Relaxed surfaces of Sc5As2Ge (Pnma)

Miller indices refer to the conventional cell with roughly a = 10.8 Å, b = 8.2 Å, c = 7.3 Å. A slab's termination, or an adsorbate's site, needn't be the most stable one. Unless it was free, the lattice is the bulk crystal's, which may come from another functional.

A (121) slab (32 As, 16 Ge and 80 Sc atoms, net moment 31.2 μB), relaxed in r2SCAN+rVV10:
128
Lattice="12.9611 0 0 4.8878 14.5285 0 0 0 28.5122" pbc="T T F"
Sc 10 1.485 7.638
Sc 8.802 13.138 7.662
Sc 6.382 5.626 7.835
Sc 10.719 10.766 8.195
Sc 12.017 13.527 8.196
Sc 3.135 6.25 8.272
Sc 16.109 9.95 8.365
As 7.806 10.772 8.403
As 11.797 3.239 8.544
Ge 2.246 0.563 8.639
Sc 1.739 3.252 8.649
Ge 5.16 7.973 8.659
As 13.528 11.227 8.762
As 4.541 4.042 8.92
Sc 8.086 8.046 9.053
Ge 7.847 1.366 9.18
Sc 12.568 0.629 9.251
Sc 4.757 1.205 9.377
Ge 10.751 8.447 9.386
Sc 11.127 5.78 9.488
Sc 13.405 8.563 9.543
As 8.302 5.318 9.63
As 4.22 12.329 9.67
Sc 14.745 13.743 9.803
As 14.134 5.846 10.005
As 10.182 12.974 10.111
Sc 6.983 12.851 10.221
Sc 5.684 10.004 10.428
Sc 9.804 2.84 10.553
Sc 6.654 3.383 10.637
Sc 5.817 6.332 10.805
Sc 9.037 10.504 10.799
Sc 3.139 7.982 10.889
Sc 15.267 10.84 11.03
Sc 12.863 3.581 11.082
Sc 3.149 4.221 11.331
Sc 12.104 11.279 11.259
Sc 1.964 1.358 11.365
Sc 7.138 0.206 11.54
As 11.652 1.167 11.79
As 7.609 8.377 11.861
As 4.703 1.832 12.096
Ge 11.092 5.38 12.143
Sc 10.835 8.109 12.052
As 13.616 8.983 12.289
Ge 13.975 12.926 12.296
Sc 8.46 5.672 12.415
Sc 17.135 12.952 12.389
Sc 9.372 13.475 12.733
Sc 13.626 6.195 12.795
Ge 3.897 6.28 12.806
As 8.248 2.804 12.945
As 4.239 10.166 12.929
Ge 6.732 13.712 12.88
Sc 7.018 10.984 13.053
As 10.227 10.756 13.288
As 1.313 3.418 13.442
Sc 5.829 4.419 13.464
Sc 9.724 0.475 13.801
Sc 11.04 3.257 13.767
Sc 5.747 7.885 13.909
Sc 13.056 0.981 14.143
Sc 15.567 8.286 14.199
Sc 14.761 11.229 14.233
Sc 6.319 1.283 14.314
Sc 12.012 12.869 14.279
Sc 8.829 8.588 14.37
Sc 3.177 1.684 14.603
Sc 10.845 6.312 14.745
Sc 12.161 9.094 14.711
Sc 3.095 5.15 15.048
As 7.612 6.151 15.07
As 16.547 13.342 15.224
Sc 6.795 13.113 15.459
As 13.637 6.765 15.567
Ge 7.08 10.386 15.633
As 9.573 13.931 15.584
Ge 5.028 3.289 15.706
Sc 8.26 3.374 15.717
Sc 4.44 10.622 15.779
Sc 13.425 3.898 16.097
Sc 9.638 11.146 16.123
As 8.269 0.586 16.223
Ge 12.798 11.172 16.216
Ge 10.793 4.189 16.37
As 4.222 7.737 16.416
Sc 11.05 1.46 16.46
As 1.315 1.193 16.651
As 10.233 8.402 16.722
Sc 14.747 9.363 16.972
Sc 6.96 8.211 17.147
Sc 5.776 5.348 17.181
Sc 14.669 12.819 17.253
Sc 9.022 5.989 17.43
Sc 11.506 13.258 17.482
Sc 5.786 1.587 17.623
Sc 3.108 3.237 17.707
Sc 4.775 13.594 17.713
Sc 2.27 6.186 17.875
Sc 12.082 6.729 17.959
Sc 8.129 14.093 18.084
Sc 6.829 11.247 18.291
As 16.591 11.123 18.401
As 7.752 3.724 18.507
Sc 12.029 10.355 18.709
As 9.592 11.769 18.843
As 13.584 4.251 18.883
Sc 8.481 1.006 18.97
Sc 10.758 3.789 19.025
Ge 11.135 1.122 19.126
Sc 4.167 8.365 19.135
Ge 14.038 8.203 19.332
Sc 9.318 8.94 19.261
Sc 0.838 1.524 19.459
As 4.384 5.528 19.592
As 13.245 12.87 19.75
Ge 3.765 1.596 19.854
Sc 7.185 6.318 19.864
Ge 6.679 9.006 19.873
As 10.089 6.33 19.968
As 6.006 13.326 20.109
Sc 10.664 14.148 20.147
Sc 5.79 3.319 20.24
Sc 14.756 10.57 20.316
Sc 16.054 13.332 20.317
Sc 2.543 3.943 20.677
Sc 11.885 8.084 20.874
Sc 5.01 10.959 20.85

A (011) slab (16 As, 8 Ge and 40 Sc atoms, net moment 25.7 μB), relaxed in r2SCAN+rVV10:
64
Lattice="10.755 0 0 0 10.9223 0 0 0 25.1885" pbc="T T F"
As 3.534 1.172 7.59
As 1.844 6.634 7.59
Sc 3.043 4.009 7.949
Sc 2.335 9.47 7.949
Sc 0.883 1.813 8.101
Sc 4.494 7.274 8.101
Sc 6.151 2.418 8.468
Sc 9.981 7.879 8.468
Sc 0.061 4.784 8.645
Sc 5.317 10.245 8.645
Ge 5.334 4.917 8.85
Ge 0.044 10.378 8.85
As 8.915 2.83 9.403
As 7.217 8.291 9.403
Sc 7.861 5.433 9.629
Sc 8.272 10.894 9.629
As 1.83 3.368 10.34
As 3.547 8.829 10.34
Sc 3.031 0.771 10.391
Sc 2.346 6.232 10.391
Ge 5.681 1.135 10.732
Ge 10.452 6.596 10.732
Sc 10.701 1.361 11.033
Sc 5.431 6.822 11.033
Sc 4.653 3.681 11.161
Sc 0.725 9.142 11.161
Sc 10.048 4.222 11.847
Sc 6.084 9.683 11.847
Sc 7.651 2.301 12.056
Sc 8.481 7.762 12.056
As 7.214 5.096 12.314
As 8.919 10.557 12.314
As 1.836 0.365 12.874
As 3.541 5.826 12.874
Sc 2.274 3.16 13.132
Sc 3.104 8.621 13.132
Sc 4.671 1.239 13.341
Sc 0.707 6.701 13.341
Sc 10.03 1.78 14.028
Sc 6.102 7.242 14.028
Sc 5.324 4.1 14.156
Sc 0.054 9.561 14.156
Ge 0.303 4.326 14.457
Ge 5.074 9.787 14.457
As 7.208 2.093 14.848
Sc 8.409 4.69 14.797
As 8.925 7.554 14.848
Sc 7.724 10.151 14.797
Sc 2.483 0.028 15.56
Sc 2.894 5.489 15.56
As 3.538 2.631 15.785
As 1.84 8.093 15.785
Ge 10.712 0.544 16.339
Ge 5.421 6.005 16.339
Sc 5.438 0.677 16.544
Sc 10.694 6.139 16.544
Sc 0.774 3.043 16.72
Sc 4.604 8.504 16.72
Sc 6.261 3.648 17.087
Sc 9.872 9.109 17.087
Sc 8.42 1.452 17.24
Sc 7.712 6.913 17.24
As 8.911 4.289 17.599
As 7.221 9.75 17.599

A (301) slab (32 As, 16 Ge and 80 Sc atoms, net moment 36.5 μB), relaxed in r2SCAN+rVV10:
128
Lattice="8.184 0 0 0 24.2187 0 0 0 27.7424" pbc="T T F"
Sc 2.046 6.34 7.607
Sc 6.138 18.523 7.635
Sc 6.138 1.068 7.692
Sc 2.046 0.99 7.863
Sc 4.55 4.402 7.947
Sc 7.726 4.402 7.947
Ge 2.046 3.647 8.371
Sc 6.138 21.692 8.454
Ge 6.138 15.94 8.557
As 0.006 23.674 8.769
As 4.086 23.674 8.769
Sc 2.046 21.609 8.92
Sc 4.479 13.742 9.046
Sc 7.797 13.742 9.046
Ge 2.046 14.84 8.966
As 4.129 19.744 8.989
As 8.146 19.744 8.989
As 4.107 6.83 9.326
As 8.169 6.83 9.326
As 0.026 10.81 9.314
As 4.066 10.81 9.314
Sc 0.336 16.958 9.27
Sc 3.756 16.958 9.27
Ge 6.138 2.83 9.608
Sc 6.138 8.818 9.567
Sc 2.046 8.922 9.666
Sc 0.469 2.333 10.312
Sc 3.623 2.333 10.312
Sc 2.046 12.278 10.372
Sc 6.138 0.181 10.564
Sc 2.046 5.342 10.605
Sc 6.138 5.253 10.644
Sc 6.138 11.839 10.708
Sc 6.138 18.888 10.731
Sc 2.046 24.027 10.816
Sc 2.046 18.989 10.884
Sc 4.542 21.874 11.055
Sc 7.734 21.874 11.055
Sc 6.138 15.328 11.357
Sc 2.046 15.274 11.721
Ge 2.046 21.456 11.835
As 0.045 17.283 12.023
As 4.047 17.283 12.023
As 4.149 13.327 12.054
As 8.127 13.327 12.054
Sc 4.492 7.262 12.165
Sc 7.784 7.262 12.165
Ge 6.138 9.455 12.196
Ge 2.046 8.25 12.282
Sc 0.408 10.443 12.288
Sc 3.684 10.443 12.288
As 4.158 0.431 12.545
As 8.118 0.431 12.545
As 0.087 4.387 12.45
As 4.005 4.387 12.45
Sc 6.138 2.431 12.79
Ge 6.138 20.527 12.854
Sc 2.046 2.408 12.995
Sc 0.445 20.144 13.66
Sc 3.646 20.144 13.66
Sc 2.046 5.881 13.785
Sc 6.138 12.303 13.83
Sc 6.138 17.927 13.761
Sc 6.138 22.982 13.832
Sc 2.046 12.494 13.91
Sc 2.046 23.173 13.913
Sc 6.138 5.376 13.958
Sc 2.046 17.549 13.982
Sc 4.537 15.332 14.082
Sc 7.738 15.332 14.082
Sc 6.138 8.848 14.747
Ge 2.046 14.949 14.889
Sc 2.046 8.826 14.953
As 0.066 10.825 15.197
As 4.026 10.825 15.197
As 4.179 6.87 15.292
As 8.097 6.87 15.292
Sc 4.5 0.814 15.454
Sc 7.776 0.814 15.454
Ge 2.046 1.802 15.546
Ge 6.138 3.007 15.461
Sc 0.4 3.995 15.578
Sc 3.692 3.995 15.578
As 4.137 18.192 15.72
As 8.139 18.192 15.72
As 0.057 22.149 15.689
As 4.035 22.149 15.689
Ge 6.138 14.019 15.907
Sc 6.138 20.202 16.022
Sc 2.046 20.148 16.385
Sc 0.45 13.602 16.688
Sc 3.642 13.602 16.688
Sc 6.138 11.449 16.927
Sc 6.138 16.487 16.858
Sc 2.046 16.588 17.011
Sc 2.046 23.636 17.035
Sc 6.138 5.915 17.137
Sc 2.046 6.004 17.099
Sc 2.046 11.076 17.178
Sc 4.561 8.924 17.431
Sc 7.715 8.924 17.431
Sc 6.138 23.198 17.37
Sc 6.138 2.335 18.077
Ge 2.046 8.427 18.135
Sc 2.046 2.439 18.175
As 4.118 0.447 18.429
As 8.158 0.447 18.429
As 0.015 4.427 18.417
As 4.077 4.427 18.417
Sc 4.428 18.517 18.473
Sc 7.848 18.517 18.473
Sc 0.387 21.734 18.697
Sc 3.705 21.734 18.697
Sc 6.138 13.866 18.822
As 0.037 15.732 18.753
As 4.055 15.732 18.753
Ge 6.138 20.635 18.776
As 4.098 11.802 18.974
As 8.178 11.802 18.974
Ge 2.046 19.536 19.185
Sc 2.046 13.783 19.288
Ge 6.138 7.61 19.372
Sc 0.458 6.855 19.795
Sc 3.634 6.855 19.795
Sc 6.138 10.267 19.879
Sc 6.138 4.917 20.136
Sc 2.046 10.189 20.05
Sc 2.046 16.952 20.108

A (001) slab (16 As, 8 Ge and 40 Sc atoms, net moment 12.2 μB), relaxed in r2SCAN+rVV10:
64
Lattice="8.184 0 0 0 10.755 0 0 0 28.4963" pbc="T T F"
Sc 4.484 9.726 7.542
Sc 7.792 9.726 7.542
Sc 2.046 2.458 7.858
Sc 6.138 2.314 8.05
Ge 2.046 10.591 8.082
Sc 2.046 5.498 8.447
As 4.131 7.277 8.563
As 8.145 7.277 8.563
Sc 6.138 5.412 8.799
As 0.052 3.574 9.346
As 4.04 3.574 9.346
Ge 6.138 0.061 9.393
Sc 2.046 8.6 9.955
Sc 0.43 0.826 10.132
Sc 3.662 0.826 10.132
Sc 6.138 8.248 10.196
Sc 0.435 6.102 11.034
Sc 3.657 6.102 11.034
Sc 6.138 3.054 11.236
Sc 2.046 3.157 11.346
Ge 6.138 5.658 11.788
As 0.085 8.895 12.06
As 4.007 8.895 12.06
Sc 6.138 10.702 12.201
Sc 2.046 0.056 12.666
As 4.172 1.84 12.869
As 8.104 1.84 12.869
Ge 2.046 5.17 13.056
Sc 6.138 7.604 13.59
Sc 2.046 7.789 13.695
Sc 4.526 4.614 13.793
Sc 7.75 4.614 13.793
Sc 4.526 9.992 14.703
Sc 7.75 9.992 14.703
Sc 2.046 2.412 14.801
Sc 6.138 2.226 14.906
Ge 2.046 10.548 15.44
As 4.172 7.218 15.627
As 8.104 7.218 15.627
Sc 2.046 5.433 15.83
Sc 6.138 5.324 16.296
As 0.085 3.518 16.437
As 4.007 3.518 16.437
Ge 6.138 0.28 16.708
Sc 2.046 8.535 17.151
Sc 6.138 8.432 17.26
Sc 0.435 0.725 17.462
Sc 3.657 0.725 17.462
Sc 6.138 2.871 18.3
Sc 0.43 6.203 18.364
Sc 3.662 6.203 18.364
Sc 2.046 3.222 18.541
Ge 6.138 5.439 19.103
As 0.052 8.951 19.15
As 4.04 8.951 19.15
Sc 6.138 0.034 19.698
As 4.131 1.899 19.933
As 8.145 1.899 19.933
Sc 2.046 0.121 20.05
Ge 2.046 5.213 20.414
Sc 6.138 7.691 20.446
Sc 2.046 7.836 20.639
Sc 4.484 4.348 20.954
Sc 7.792 4.348 20.954

A (111) slab (24 As, 12 Ge and 60 Sc atoms, net moment 23.1 μB), relaxed in r2SCAN+rVV10:
96
Lattice="10.9223 0 0 4.7901 12.0434 0 0 0 28.429" pbc="T T F"
As 7.523 10.277 7.589
Ge 3.665 8.361 7.701
Sc 3.096 1.058 7.774
Sc 12.02 7.384 7.821
Sc 8.909 7.957 7.963
Sc 10.265 10.819 7.963
Sc 4.821 11.041 7.982
As 4.315 3.741 8.055
Sc 9.143 2.714 8.159
Sc 6.193 1.813 8.34
As 12.86 11.841 8.253
Ge 11.51 1.609 8.427
Sc 12.452 4.077 8.683
As 9.917 5.396 8.699
Sc 6.983 4.927 8.837
Sc 6.012 8.302 8.977
Sc 3.668 6.14 9.249
As 10.609 8.982 9.948
Sc 13.471 9.455 9.89
Ge 4.351 0.581 10.06
Sc 9.572 0.655 10.374
Sc 7.963 10.256 10.414
As 7.604 2.731 10.578
Sc 11.704 6.521 10.699
As 5.139 10.494 10.728
Sc 4.73 3.16 10.843
Sc 11.507 11.714 10.804
Sc 1.797 1.311 10.854
Ge 5.84 6.207 10.856
Sc 8.432 7.22 10.885
Sc 10.18 3.724 11.133
As 2.134 4.185 11.351
As 13.537 7.876 12.355
Sc 5.524 8.344 12.498
Sc 7.249 4.769 12.613
Ge 9.806 5.863 12.682
Sc 13.911 10.72 12.696
Sc 4.229 0.378 12.81
Sc 4.049 5.566 12.829
Sc 10.952 8.83 12.756
As 10.583 1.531 12.85
As 8.087 9.314 13.049
Sc 6.175 11.406 13.186
Sc 7.733 1.752 13.257
Ge 11.368 11.411 13.515
As 5.112 3.038 13.638
Sc 2.275 2.577 13.68
Sc 12.149 5.807 13.908
Sc 9.695 3.798 14.521
Sc 8.647 7.027 14.749
As 5.81 6.566 14.791
Ge 4.345 10.237 14.914
Sc 3.189 7.853 15.172
Sc 9.537 10.242 15.243
As 2.835 0.291 15.38
Sc 6.873 4.039 15.6
As 11.261 8.073 15.579
Sc 6.693 9.227 15.619
Sc 10.893 0.775 15.673
Ge 12.039 3.741 15.747
Sc 12.723 10.928 15.733
Sc 3.673 4.835 15.816
Sc 5.398 1.26 15.931
As 8.308 1.728 16.074
As 8.788 5.42 17.078
Sc 11.665 5.881 17.296
Sc 2.49 2.384 17.544
Ge 5.082 3.397 17.573
Sc 6.193 6.444 17.586
Sc 9.125 8.293 17.575
Sc 4.206 9.934 17.625
Sc 10.14 3.084 17.73
As 10.574 11.154 17.701
As 3.318 6.873 17.851
Sc 7.749 11.391 18.015
Sc 12.272 8.949 18.055
Ge 6.572 9.024 18.369
Sc 8.373 0.15 18.538
As 0.314 0.622 18.481
Sc 7.255 3.464 19.18
Sc 4.911 1.302 19.452
Sc 3.939 4.677 19.592
As 11.928 4.208 19.73
Sc 9.392 5.527 19.746
Ge 10.335 7.996 20.002
Sc 4.73 7.791 20.089
As 13.775 9.807 20.176
Sc 12.701 6.89 20.269
As 6.607 5.864 20.373
Sc 10.891 10.607 20.447
Sc 2.013 1.647 20.466
Sc 5.447 10.828 20.466
Sc 9.825 2.22 20.607
Ge 7.258 1.244 20.728
Sc 7.826 8.547 20.655
As 8.189 11.37 20.84

A (221) slab (32 As, 16 Ge and 80 Sc atoms, net moment 33.6 μB), relaxed in r2SCAN+rVV10:
128
Lattice="13.5147 0 0 4.9559 15.8649 0 0 0 26.5282" pbc="T T F"
Ge 4.28 6.514 7.438
Sc 13.521 14.136 7.475
As 10.951 13.231 7.636
As 8.466 5.149 7.873
Sc 13.083 11.168 8.097
Sc 9.18 11.054 8.161
Ge 8.67 0.873 8.32
As 4.605 1.312 8.303
Sc 6.968 2.935 8.271
As 7.194 9.206 8.263
Sc 4.083 4.012 8.351
Sc 10.279 3.095 8.542
Sc 4.476 9.033 8.467
Sc 15.965 12.112 8.685
Sc 5.323 14.938 8.695
Sc 13.388 4.14 8.761
Sc 1.947 1.572 8.863
Sc 9.5 7.483 8.851
Sc 6.118 11.774 8.901
Sc 8.588 14.383 8.908
Sc 6.345 6.506 9.088
Ge 11.204 9.621 9.064
Sc 2.403 6.683 9.246
As 15.174 9.506 9.282
As 12.671 1.56 9.449
Sc 11.484 15.472 9.475
Sc 15.53 15.436 9.7
Sc 12.935 7.765 9.769
Ge 2.14 4.041 10.139
As 11.433 5.369 10.077
As 13.792 13.181 10.092
Sc 11.106 12.404 10.214
Ge 4.18 13.27 10.34
As 5.977 4.129 10.591
Sc 8.705 4.824 10.569
As 8.388 12.008 10.635
Sc 4.228 1.803 11.014
Sc 8.399 1.817 11.003
Sc 6.892 9.547 11.031
As 4.589 7.784 11.097
As 7.143 15.74 11.077
Sc 3.992 10.635 11.209
Ge 8.504 7.439 11.358
Sc 13.531 10.725 11.409
Sc 11.235 2.918 11.559
Sc 10.282 9.511 11.566
Sc 13.89 5.586 11.692
Sc 17.927 15.706 11.705
Sc 15.425 8.208 11.813
Sc 1.008 2.452 11.935
Sc 3.68 5.153 12.002
Sc 9.516 14.334 11.963
Ge 6.351 0.546 12.117
Sc 6.277 13.163 12.066
Sc 15.793 13.235 12.205
As 10.288 0.263 12.401
As 12.686 8.15 12.509
Sc 6.5 6.17 12.597
Sc 12.9 14.333 12.551
Sc 10.606 6.22 12.668
As 11.43 11.883 12.919
As 8.913 3.866 13.11
Ge 15.63 10.646 13.083
Sc 6.185 3.148 13.158
Ge 12.752 3.97 13.446
As 5.955 10.75 13.418
Sc 8.682 11.469 13.371
As 3.438 2.734 13.609
Sc 4.261 8.396 13.86
Sc 8.368 8.446 13.931
Sc 1.968 0.284 13.977
As 2.181 6.466 14.02
As 4.579 14.353 14.127
Sc 12.589 1.382 14.323
Ge 8.516 14.07 14.411
Sc 8.591 1.453 14.462
Sc 11.187 9.464 14.527
Sc 5.352 0.282 14.566
Sc 13.86 12.165 14.593
Sc 12.957 6.409 14.715
Sc 14.492 9.03 14.836
Sc 15.411 14.775 14.823
Sc 4.585 5.106 14.962
Sc 17.148 11.699 14.969
Sc 1.337 3.891 15.12
Ge 6.364 7.177 15.17
Sc 10.876 3.981 15.319
As 10.279 6.832 15.431
Sc 7.976 5.069 15.497
Sc 6.469 12.8 15.525
Sc 10.639 12.813 15.514
As 12.68 14.741 15.451
As 6.479 2.608 15.893
As 8.89 10.487 15.937
Sc 6.162 9.793 15.96
Ge 10.688 1.347 16.188
Sc 3.761 2.213 16.314
As 1.075 1.435 16.437
Ge 12.727 10.575 16.389
As 3.434 9.248 16.452
Sc 15.447 6.851 16.759
Sc 17.808 15.045 16.828
As 15.712 13.056 17.079
Sc 8.34 15.009 17.054
As 13.209 5.111 17.246
Sc 12.464 7.934 17.282
Sc 8.523 8.11 17.44
Ge 3.663 4.995 17.464
Sc 6.28 0.233 17.62
Sc 8.749 2.842 17.628
Sc 5.368 7.133 17.677
Sc 12.921 13.044 17.665
Sc 12.417 2.504 17.843
Sc 14.994 10.476 17.767
Sc 14.5 15.543 17.833
Sc 4.588 11.521 17.986
Sc 10.392 5.583 18.061
Sc 10.784 10.605 18.177
As 10.263 13.304 18.225
Ge 6.198 13.744 18.209
As 7.673 5.411 18.265
Sc 7.899 11.681 18.257
Sc 1.785 3.448 18.431
Sc 5.688 3.562 18.368
As 6.402 9.468 18.656
As 3.916 1.386 18.892
Sc 1.347 0.48 19.053
Ge 10.588 8.103 19.09

A (211) slab (24 As, 12 Ge and 60 Sc atoms, net moment 17.4 μB), relaxed in r2SCAN+rVV10:
96
Lattice="10.9223 0 0 -1.342 15.2698 0 0 0 26.4154" pbc="T T F"
Sc 7.855 2.6 7.782
Ge 8.982 4.992 7.844
As 5.211 2.83 7.989
Sc 5.763 12.273 8.053
Ge 8.361 12.899 8.205
Sc 0.529 4.171 8.314
Sc 3.531 4.944 8.345
Sc 1.423 9.308 8.336
As 3.903 10.137 8.285
Sc 2.72 12.604 8.352
As 1.266 14.837 8.632
Sc 6.602 5.432 8.94
Sc 5.424 0.176 9.09
As 1.537 6.697 9.079
Sc 10.844 0.322 9.179
Sc -0.177 12.535 9.326
Sc 2.951 2.166 9.534
Sc 9.704 6.976 9.533
Sc 8.215 10.457 9.457
As 8.06 0.895 9.829
Sc 4.114 7.658 9.863
As 7.008 7.988 10.217
Ge -0.269 9.898 10.298
Sc 9.064 3.881 10.463
Sc 5.473 10.417 10.474
As 4.446 13.052 10.516
Ge 0.504 2.608 10.605
Sc 6.175 2.859 10.579
Sc 7.336 13.442 10.627
Sc 2.3 10.986 10.862
As 4.476 5.041 10.959
Sc 1.578 4.957 11.326
Sc 1.814 14.029 11.307
Sc 1.181 8.074 11.642
Ge 4.311 1.167 11.676
As -1.022 14.143 11.7
Sc 7.077 5.733 12.017
Sc 9.574 1.066 12.1
As 9.92 6.086 12.143
Ge 3.68 9.077 12.096
Sc 8.896 8.702 12.16
Sc 5.343 15.254 12.198
As 7.461 11.133 12.343
Sc -0.606 11.514 12.522
Sc 1.794 1.576 12.726
As 7.652 3.009 12.928
Sc 4.834 11.949 13.093
Sc 3.542 6.554 13.19
Sc 6.039 8.716 13.226
Sc 4.746 3.32 13.322
As 1.929 12.261 13.488
Sc 7.786 13.694 13.689
Sc 10.186 3.755 13.893
As 2.119 4.137 14.073
Sc 4.237 0.016 14.217
Ge 5.9 6.193 14.32
Sc 0.684 6.568 14.255
As -0.34 9.184 14.272
Sc 0.006 14.204 14.316
Sc 2.504 9.537 14.398
As 10.602 1.127 14.715
Ge 5.269 14.102 14.739
Sc 8.399 7.196 14.773
Sc 7.767 1.241 15.109
Sc 8.002 10.313 15.089
As 5.105 10.229 15.456
Sc 7.28 4.284 15.553
Sc 2.244 1.828 15.788
Sc 3.405 12.411 15.837
Ge 9.076 12.662 15.81
As 5.134 2.218 15.899
Sc 4.107 4.853 15.942
Sc 0.516 11.389 15.953
Ge 9.85 5.372 16.118
As 2.572 7.282 16.199
Sc 5.466 7.611 16.552
As 1.52 14.375 16.586
Sc -0.124 8.293 16.883
Sc 6.63 13.104 16.881
Sc 1.365 4.812 16.959
Sc 9.757 2.735 17.09
Sc -1.263 14.948 17.236
As 8.043 8.573 17.336
Sc 4.156 15.094 17.325
Sc 2.978 9.837 17.476
As 8.314 0.432 17.784
Sc 6.86 2.666 18.063
As 5.677 5.133 18.131
Sc 8.157 5.961 18.079
Sc 6.049 10.326 18.071
Sc 9.051 11.099 18.101
Ge 1.22 2.371 18.21
Sc 3.817 2.996 18.362
As 4.369 12.44 18.427
Ge 0.599 10.278 18.571
Sc 1.725 12.67 18.633

A (122) slab (32 As, 16 Ge and 80 Sc atoms, net moment 40.4 μB), relaxed in r2SCAN+rVV10:
128
Lattice="10.9223 0 0 4.7901 22.1823 0 0 0 25.0963" pbc="T T F"
Sc 13.143 18.868 7.531
Sc 5.729 17.901 7.566
Ge 10.734 17.656 7.656
Ge 8.985 12.121 8.021
As 4.281 2.95 8.093
Sc 5.794 7.602 8.12
As 12.493 13.982 8.286
Sc 9.838 14.607 8.301
Sc 3.041 0.218 8.404
Sc 9.101 1.834 8.377
As 9.805 4.469 8.456
Sc 3.436 12.074 8.45
Sc 1.46 3.323 8.571
Sc 6.914 4.061 8.641
As 6.875 15.68 8.61
Sc 6.119 0.993 8.745
Sc 2.54 8.72 8.736
Sc 6.563 12.873 8.675
Sc 4.131 15.139 8.727
As 10.613 8.519 8.797
As 7.392 19.593 8.831
Sc 11.398 11.259 8.864
Ge 0.541 0.905 8.971
Sc 8.116 9.816 9.012
Sc 10.251 20.035 8.951
Sc 3.652 5.503 9.072
Sc 4.79 20.458 9.096
As 12.855 21.153 9.054
As 5.187 10.065 9.163
Ge 14.615 17.694 9.426
Sc 12.063 16.559 9.644
Sc 8.821 17.364 9.601
Sc 8.558 6.765 9.711
Sc 11.624 6.15 9.818
Ge 5.964 5.924 10.271
Ge 4.323 0.188 10.714
As 7.572 2.319 10.751
Sc 9.034 12.359 10.796
As 4.421 13.415 10.756
Sc 6.013 17.802 10.787
Sc 4.723 2.869 10.941
Sc 9.564 0.309 11.045
Sc 12.511 13.792 11.032
Sc 10.161 3.494 11.095
Sc 3.011 10.661 11.106
As 9.879 15.115 11.065
As 2.12 4.022 11.16
Sc 7.003 14.654 11.218
Sc 1.799 1.107 11.344
As 2.632 7.768 11.313
Sc 13.419 19.22 11.295
Sc 5.522 8.329 11.416
Sc 6.19 11.414 11.417
As 10.567 18.806 11.437
Sc 10.937 8.825 11.495
Sc 7.945 20.134 11.549
Sc 11.479 21.621 11.633
As 8.094 9.393 11.744
Ge 11.376 11.498 11.692
Sc 3.57 16.083 11.857
As 5.117 20.434 11.875
Ge 9.799 6.006 11.982
Sc 7.288 4.863 12.304
Sc 4.108 5.637 12.36
Sc 11.605 16.545 12.736
Sc 8.425 17.32 12.792
Ge 5.913 16.176 13.114
As 10.595 1.748 13.221
Sc 12.142 6.099 13.239
Ge 4.336 10.684 13.404
As 7.618 12.79 13.353
Sc 4.234 0.562 13.463
Sc 7.767 2.049 13.547
Sc 4.775 13.357 13.601
As 5.145 3.376 13.659
Sc 9.522 10.768 13.68
Sc 10.191 13.854 13.681
Sc 2.293 2.962 13.802
As 13.081 14.414 13.783
Sc 13.914 21.075 13.752
Sc 8.709 7.528 13.878
As 13.593 18.161 13.937
As 5.833 7.067 14.032
Sc 12.701 11.521 13.991
Sc 5.551 18.688 14.001
Sc 3.201 8.391 14.065
Sc 6.149 21.873 14.051
Sc 10.99 19.313 14.155
Sc 9.699 4.38 14.309
As 11.292 8.767 14.34
Sc 6.679 9.823 14.3
As 8.14 19.864 14.345
Ge 11.389 21.994 14.382
Ge 9.749 16.258 14.826
Sc 4.088 16.032 15.278
Sc 7.155 15.417 15.386
Sc 6.892 4.818 15.496
Sc 3.649 5.623 15.453
Ge 1.098 4.489 15.671
As 10.526 12.118 15.933
As 2.858 1.029 16.043
Sc 10.922 1.725 16
Sc 12.06 16.679 16.024
Sc 5.461 2.147 16.146
Sc 7.596 12.367 16.085
Ge 15.172 21.277 16.125
Sc 4.315 10.923 16.232
As 8.32 2.59 16.266
As 5.1 13.663 16.299
Sc 11.581 7.044 16.369
Sc 9.15 9.31 16.421
Sc 13.172 13.462 16.361
Sc 9.594 21.189 16.352
As 8.837 6.503 16.486
Sc 8.798 18.121 16.455
Sc 14.252 18.86 16.525
Sc 12.276 10.108 16.646
As 5.907 17.713 16.641
Sc 6.611 20.348 16.719
Sc 12.672 21.964 16.692
Sc 5.874 7.576 16.795
As 3.22 8.201 16.81
Sc 9.919 14.58 16.976
As 11.431 19.232 17.003
Ge 6.727 10.061 17.075
Ge 4.978 4.527 17.44
Sc 9.983 4.282 17.53
Sc 2.569 3.315 17.566
